Relaxed structures: Pm-3m CoAl(110) on Fm-3m ThN(100)

6 cells of CoAl(110) on 5 of ThN(100), with [001] along [01-3]; the film is strained by +2.4% and −3.4% in the plane and +0.8% along its normal. The learned potential PET-MAD placed the film on the substrate, for up to three pairs of terminations. DFT then relaxed up to 6 Å on each side of the interface, with the rest of the substrate held and the rest of the film rigid, and the same atoms of each slab alone.

The interface (36 Al, 36 Co, 25 N and 25 Th atoms), relaxed in r2SCAN+rVV10:
122
Lattice="3.649 7.298 0 -7.298 3.649 0 0 0 38.4" pbc="T T F"
N -1.819 1.828 7.726
Th -3.647 3.646 7.658
Th 0.002 3.646 7.658
N -5.468 5.477 7.726
N -1.819 5.477 7.726
N 1.83 5.477 7.726
Th -3.646 7.295 7.658
Th 0.003 7.295 7.658
N -1.819 9.126 7.726
Th -3.647 10.944 7.658
N -7.295 3.65 10.036
N -3.646 3.65 10.036
N 0.003 3.65 10.036
N -3.646 7.298 10.036
N 0.003 7.298 10.036
Th -1.822 1.822 10.177
Th -5.471 5.471 10.177
Th -1.822 5.471 10.177
Th 1.827 5.471 10.177
Th -1.822 9.12 10.177
Th 0 0 12.681
N -1.825 1.825 12.681
Th -3.649 3.649 12.681
Th 0 3.649 12.681
N -5.473 5.473 12.681
N -1.825 5.474 12.681
N 1.825 5.473 12.681
Th -3.649 7.298 12.681
Th 0 7.298 12.681
N -1.824 9.123 12.681
Th 1.824 5.474 15.241
Th -1.812 1.837 15.288
N -3.65 3.649 15.346
Th -1.819 5.444 15.273
Th -5.488 5.463 15.288
Th -1.832 9.153 15.273
N -0.018 0.019 15.385
N 0.015 3.63 15.387
N -3.631 7.287 15.365
N -0.02 7.309 15.363
N 1.823 5.476 17.508
N -1.959 1.737 17.606
N -1.854 5.513 17.574
N -5.343 5.56 17.607
N -1.797 9.083 17.574
Th -3.606 7.313 17.98
Th -0.044 7.282 17.979
Th -3.651 3.649 18.118
Th 0.152 3.629 18.099
Th 3.495 7.32 18.099
Al -2.404 1.512 20.721
Al -4.907 5.783 20.719
Co -0.006 1.823 20.801
Co 1.182 4.262 20.802
Co -2.468 6.104 20.805
Co 2.454 6.682 20.802
Co -1.195 8.489 20.806
Al -6.053 3.354 20.906
Co -3.656 3.647 20.85
Al -1.258 3.941 20.905
Al 0.008 6.361 20.921
Al -3.671 8.232 20.921
Al -0.613 0.611 22.799
Al -4.263 2.422 22.826
Al 0.599 3.034 22.799
Al -3.048 4.873 22.825
Al 1.818 5.472 22.825
Al -1.831 7.296 22.813
Co -1.842 2.717 22.88
Co -5.47 4.578 22.88
Co -0.616 5.163 22.89
Co -4.274 6.979 22.872
Co 0.611 7.613 22.873
Co -3.046 9.43 22.89
Co -0.007 1.823 24.847
Co 1.206 4.252 24.843
Co -2.437 6.08 24.849
Co 2.429 6.691 24.843
Co -1.226 8.512 24.849
Al -2.441 1.518 24.86
Al -6.084 3.349 24.855
Co -3.656 3.647 24.851
Al -1.227 3.946 24.855
Al -4.871 5.776 24.86
Al -0.005 6.388 24.853
Al -3.658 8.204 24.853
Al -0.616 0.606 26.863
Al -4.264 2.431 26.863
Co -1.831 2.735 26.85
Al 0.601 3.039 26.863
Co -5.48 4.559 26.85
Al -3.048 4.864 26.863
Co -0.615 5.167 26.85
Al 1.817 5.472 26.863
Co -4.264 6.992 26.85
Al -1.832 7.296 26.863
Co 0.601 7.6 26.85
Co -3.048 9.425 26.85
Co -0.007 1.822 28.824
Co -3.656 3.647 28.824
Co 1.209 4.255 28.824
Co -2.44 6.08 28.824
Co 2.426 6.688 28.824
Co -1.223 8.512 28.824
Al -2.44 1.519 28.863
Al -6.089 3.344 28.863
Al -1.224 3.952 28.863
Al -4.872 5.776 28.863
Al -0.007 6.385 28.863
Al -3.656 8.209 28.863
Co -1.829 2.735 30.771
Co -5.479 4.559 30.771
Co -0.613 5.168 30.771
Co -4.262 6.992 30.771
Co 0.603 7.6 30.771
Co -3.046 9.425 30.771
Al -0.614 0.609 30.936
Al -4.263 2.433 30.936
Al 0.602 3.042 30.936
Al -3.047 4.866 30.936
Al 1.819 5.474 30.936
Al -1.83 7.299 30.936

The strained slab of Pm-3m CoAl(110) alone (36 Al and 36 Co atoms), relaxed in r2SCAN+rVV10:
72
Lattice="3.649 7.298 0 -7.298 3.649 0 0 0 24" pbc="T T F"
Al -2.44 1.518 6.885
Al -6.089 3.343 6.885
Al -1.224 3.951 6.885
Al -4.873 5.776 6.885
Al -0.007 6.384 6.885
Al -3.656 8.208 6.885
Co -0.007 1.822 7.063
Co -3.656 3.647 7.063
Co 1.209 4.255 7.063
Co -2.44 6.079 7.063
Co 2.425 6.688 7.063
Co -1.224 8.512 7.063
Al -0.616 0.606 8.979
Al -4.265 2.43 8.979
Co -1.832 2.734 9.005
Al 0.601 3.038 8.979
Co -5.481 4.559 9.005
Al -3.048 4.863 8.979
Co -0.616 5.167 9.005
Al 1.817 5.471 8.979
Co -4.265 6.991 9.005
Al -1.832 7.296 8.979
Co 0.601 7.6 9.005
Co -3.048 9.424 9.005
Al -2.44 1.518 10.985
Co -0.007 1.822 10.999
Al -6.089 3.342 10.985
Co -3.657 3.646 10.999
Al -1.224 3.951 10.985
Co 1.209 4.255 10.999
Al -4.873 5.775 10.985
Co -2.44 6.079 10.999
Al -0.008 6.383 10.985
Co 2.425 6.687 10.999
Al -3.657 8.208 10.985
Co -1.224 8.512 10.999
Al -0.616 0.605 13.004
Al -4.265 2.43 13.004
Co -1.832 2.734 12.991
Al 0.6 3.038 13.004
Co -5.481 4.558 12.991
Al -3.049 4.862 13.004
Co -0.615 5.166 12.991
Al 1.817 5.471 13.004
Co -4.264 6.991 12.991
Al -1.832 7.295 13.004
Co 0.601 7.599 12.991
Co -3.048 9.424 12.991
Al -2.44 1.518 15.003
Co -0.007 1.821 14.965
Al -6.089 3.343 15.003
Co -3.656 3.646 14.965
Al -1.224 3.951 15.003
Co 1.209 4.254 14.965
Al -4.873 5.775 15.003
Co -2.44 6.079 14.965
Al -0.008 6.383 15.003
Co 2.425 6.687 14.965
Al -3.657 8.208 15.003
Co -1.224 8.511 14.965
Co -1.83 2.734 16.912
Co -5.479 4.559 16.912
Co -0.614 5.167 16.912
Co -4.263 6.991 16.912
Co 0.603 7.599 16.912
Co -3.046 9.424 16.912
Al -0.615 0.608 17.077
Al -4.263 2.432 17.077
Al 0.602 3.041 17.077
Al -3.047 4.865 17.077
Al 1.818 5.473 17.077
Al -1.831 7.298 17.077
